Relaxed structures: Fm-3m Pd(111) on P3221 SiO2(10-10)

4 cells of Pd(111) on 1 of SiO2(10-10), with [1-21] along [1-210]; the film is strained by +2.1% and −2.3% in the plane and +0.3% along its normal. The learned potential PET-MAD placed the film on the substrate, for up to three pairs of terminations. DFT then relaxed up to 6 Å on each side of the interface, with the rest of the substrate held and the rest of the film rigid, and the same atoms of each slab alone.

The interface (O30Pd24Si15), relaxed in r2SCAN+rVV10:
69
Lattice="4.874 0 0 0 5.3827 0 0 0 48" pbc="T T F"
O 4.473 4.505 7.09
Si 4.843 3.753 8.341
O 4.135 2.419 8.883
O 1.075 4.196 9.437
O 2.128 1.178 10.027
Si 3.595 1.794 10.273
Si 1.16 5.38 10.549
O 4.555 0.599 10.779
O 3.562 2.972 11.375
O 1.696 4.76 11.932
Si 2.619 3.579 12.535
O 1.676 2.396 13.1
O 3.544 4.193 13.7
O 4.529 1.19 14.268
Si 1.132 1.794 14.494
Si 3.569 0 14.794
O 2.092 0.604 15.02
O 1.107 2.984 15.589
O 4.112 4.779 16.186
Si 0.173 3.588 16.755
O 4.112 2.398 17.323
O 1.107 4.193 17.921
O 2.092 1.19 18.489
Si 3.569 1.794 18.715
Si 1.132 0 19.015
O 4.529 0.604 19.241
O 3.544 2.984 19.81
O 1.675 4.779 20.407
Si 2.61 3.588 20.976
O 1.675 2.398 21.544
O 3.544 4.193 22.142
O 4.529 1.19 22.71
Si 1.132 1.794 22.936
Si 3.569 0.004 23.233
O 2.089 0.599 23.45
O 1.089 2.971 24.048
O 4.125 4.793 24.629
Si 0.075 3.516 25.177
O 3.911 2.336 25.564
O 0.892 3.936 26.507
O 2.011 0.891 26.625
Si 3.369 1.706 26.944
O 4.455 0.604 27.503
Si 1.055 5.248 27.454
O 3.124 2.83 28.078
Pd 1.812 4.768 29.567
Pd 1.924 2.04 29.718
Pd 4.387 3.334 29.723
Pd 4.284 0.64 29.778
Pd 1.01 0.783 31.936
Pd 0.961 3.47 31.924
Pd 3.432 2.102 32.012
Pd 3.397 4.785 31.963
Pd 2.551 0.778 34.209
Pd 0.121 2.128 34.208
Pd 2.544 3.475 34.188
Pd 0.121 4.826 34.187
Pd 4.134 0.783 36.436
Pd 1.697 2.129 36.436
Pd 4.134 3.475 36.436
Pd 1.697 4.82 36.436
Pd 0.828 0.784 38.659
Pd 3.265 2.13 38.659
Pd 0.828 3.476 38.659
Pd 3.265 4.822 38.659
Pd 2.395 0.784 40.916
Pd 4.832 2.13 40.916
Pd 2.395 3.476 40.916
Pd 4.832 4.822 40.916

The strained slab of Fm-3m Pd(111) alone (Pd24), relaxed in r2SCAN+rVV10:
24
Lattice="4.874 0 0 0 5.3827 0 0 0 25.6" pbc="T T F"
Pd 4.333 0.765 7.202
Pd 1.896 2.111 7.203
Pd 4.333 3.456 7.203
Pd 1.897 4.803 7.204
Pd 1.02 0.761 9.462
Pd 3.458 2.105 9.461
Pd 1.02 3.452 9.46
Pd 3.457 4.796 9.461
Pd 2.587 0.757 11.689
Pd 0.15 2.102 11.689
Pd 2.586 3.448 11.688
Pd 0.15 4.792 11.689
Pd 4.159 0.754 13.918
Pd 1.722 2.099 13.918
Pd 4.159 3.445 13.918
Pd 1.722 4.791 13.918
Pd 0.852 0.755 16.141
Pd 3.289 2.1 16.141
Pd 0.852 3.446 16.141
Pd 3.289 4.792 16.141
Pd 2.419 0.755 18.398
Pd 4.856 2.1 18.398
Pd 2.419 3.446 18.398
Pd 4.856 4.792 18.398
